Relaxed structures: Im-3m Cs(110) on Fm-3m Al(100)

6 cells of Cs(110) on 20 of Al(100), with [1-13] along [051]; the film is strained by +0.3% and −2.0% in the plane and +1.0% along its normal. The learned potential PET-MAD placed the film on the substrate, for up to three pairs of terminations. DFT then relaxed up to 6 Å on each side of the interface, with the rest of the substrate held and the rest of the film rigid, and the same atoms of each slab alone.

The interface (Al120Cs18), relaxed in r2SCAN+rVV10:
138
Lattice="-8.4381 5.6254 0 -11.2508 -11.2508 0 0 0 35.84" pbc="T T F"
Al -12.659 -9.848 6.864
Al -9.847 -9.848 6.864
Al -15.472 -7.035 6.864
Al -12.659 -7.035 6.864
Al -9.847 -7.035 6.864
Al -7.034 -7.035 6.864
Al -15.472 -4.223 6.864
Al -12.659 -4.223 6.864
Al -9.847 -4.223 6.864
Al -7.034 -4.223 6.864
Al -4.221 -4.222 6.864
Al -12.659 -1.41 6.864
Al -9.847 -1.41 6.864
Al -7.034 -1.41 6.864
Al -4.221 -1.41 6.864
Al -1.409 -1.41 6.864
Al -9.847 1.403 6.864
Al -7.034 1.403 6.864
Al -4.221 1.403 6.864
Al -7.034 4.216 6.864
Al -14.066 -8.44 8.893
Al -11.253 -8.44 8.893
Al -8.441 -8.44 8.893
Al -16.879 -5.627 8.893
Al -14.066 -5.627 8.893
Al -11.253 -5.627 8.893
Al -8.441 -5.627 8.893
Al -5.628 -5.627 8.893
Al -14.066 -2.814 8.893
Al -11.253 -2.814 8.893
Al -8.441 -2.814 8.893
Al -5.628 -2.814 8.893
Al -2.815 -2.814 8.893
Al -11.253 -0.002 8.893
Al -8.441 -0.002 8.893
Al -5.628 -0.002 8.893
Al -2.815 -0.002 8.893
Al -0.003 -0.002 8.893
Al -8.441 2.811 8.893
Al -5.628 2.811 8.893
Al -12.657 -9.845 10.907
Al -9.845 -9.845 10.907
Al -15.47 -7.032 10.907
Al -12.657 -7.032 10.907
Al -9.845 -7.032 10.907
Al -7.032 -7.032 10.907
Al -15.47 -4.219 10.907
Al -12.657 -4.219 10.907
Al -9.845 -4.219 10.907
Al -7.032 -4.219 10.907
Al -4.219 -4.219 10.907
Al -12.657 -1.407 10.907
Al -9.845 -1.407 10.907
Al -7.032 -1.407 10.907
Al -4.219 -1.407 10.907
Al -1.407 -1.407 10.907
Al -9.845 1.406 10.907
Al -7.032 1.406 10.907
Al -4.219 1.406 10.907
Al -7.032 4.219 10.907
Al -14.064 -8.439 12.895
Al -11.251 -8.437 12.892
Al -8.438 -8.436 12.897
Al -16.877 -5.62 12.895
Al -14.064 -5.626 12.895
Al -11.249 -5.625 12.895
Al -8.437 -5.631 12.894
Al -14.063 -2.811 12.893
Al -11.25 -2.811 12.895
Al -8.437 -2.812 12.89
Al -5.625 -2.813 12.893
Al -2.813 -2.812 12.889
Al -14.062 0 12.893
Al -11.25 -0.005 12.891
Al -8.438 0.005 12.891
Al -5.626 0 12.891
Al -2.813 0.007 12.892
Al -0.001 0.002 12.895
Al -8.438 2.812 12.893
Al -5.627 2.813 12.891
Al -4.217 -1.398 14.849
Al -12.657 -9.838 14.875
Al -9.857 -9.834 14.878
Al -15.474 -7.038 14.858
Al -12.649 -7.037 14.869
Al -9.842 -7.038 14.876
Al -15.468 -4.207 14.863
Al -12.659 -4.215 14.857
Al -9.833 -4.218 14.857
Al -7.032 -4.225 14.851
Al -15.456 -1.412 14.889
Al -12.66 -1.401 14.878
Al -9.835 -1.404 14.869
Al -7.042 -1.394 14.862
Al -1.415 -1.401 14.856
Al -12.643 1.397 14.861
Al -9.849 1.405 14.862
Al -7.023 1.401 14.873
Al -4.234 1.414 14.882
Al -7.033 4.221 14.853
Al -16.89 -5.63 16.819
Al -14.055 -5.621 16.837
Al -8.415 -5.61 16.841
Al -11.237 -2.823 16.823
Al -5.621 -2.81 16.751
Al -2.832 -0.011 16.834
Al -8.447 2.825 16.795
Al -14.076 -8.421 16.883
Al -11.258 -8.435 16.931
Al -11.248 -5.617 16.875
Al -16.872 -2.82 16.913
Al -14.055 -2.821 16.933
Al -8.429 -2.818 16.932
Al -2.815 -2.806 16.937
Al -14.046 0.008 16.937
Al -11.234 0.016 16.885
Al -8.439 -0.009 16.897
Al -5.633 0.001 16.943
Al -0.011 -0.004 16.913
Al -5.636 2.824 16.937
Cs -9.581 -6.505 20.194
Cs -15.573 -5.426 20.199
Cs -5.76 -2.747 20.223
Cs -11.893 -1.698 20.204
Cs -2.003 1.123 20.195
Cs -8.052 1.921 20.219
Cs -10.115 -9.867 24.668
Cs -6.364 -6.117 24.668
Cs -12.459 -5.18 24.668
Cs -2.614 -2.367 24.668
Cs -8.708 -1.429 24.668
Cs -4.958 2.321 24.668
Cs -13.161 -9.4 29.061
Cs -9.41 -5.65 29.061
Cs -15.505 -4.712 29.061
Cs -5.66 -1.899 29.061
Cs -11.754 -0.962 29.061
Cs -8.004 2.788 29.061

The strained slab of Im-3m Cs(110) alone (Cs18), relaxed in r2SCAN+rVV10:
18
Lattice="-8.4381 5.6254 0 -11.2508 -11.2508 0 0 0 22.4" pbc="T T F"
Cs -13.098 -9.14 6.827
Cs -9.346 -5.396 6.802
Cs -15.466 -4.479 6.793
Cs -5.604 -1.639 6.791
Cs -11.709 -0.709 6.808
Cs -7.965 3.04 6.789
Cs -10.085 -9.704 11.218
Cs -6.335 -5.954 11.218
Cs -12.429 -5.016 11.218
Cs -2.584 -2.204 11.218
Cs -8.679 -1.266 11.218
Cs -4.928 2.484 11.218
Cs -13.131 -9.237 15.611
Cs -9.381 -5.487 15.611
Cs -15.475 -4.549 15.611
Cs -5.63 -1.736 15.611
Cs -11.724 -0.799 15.611
Cs -7.974 2.951 15.611
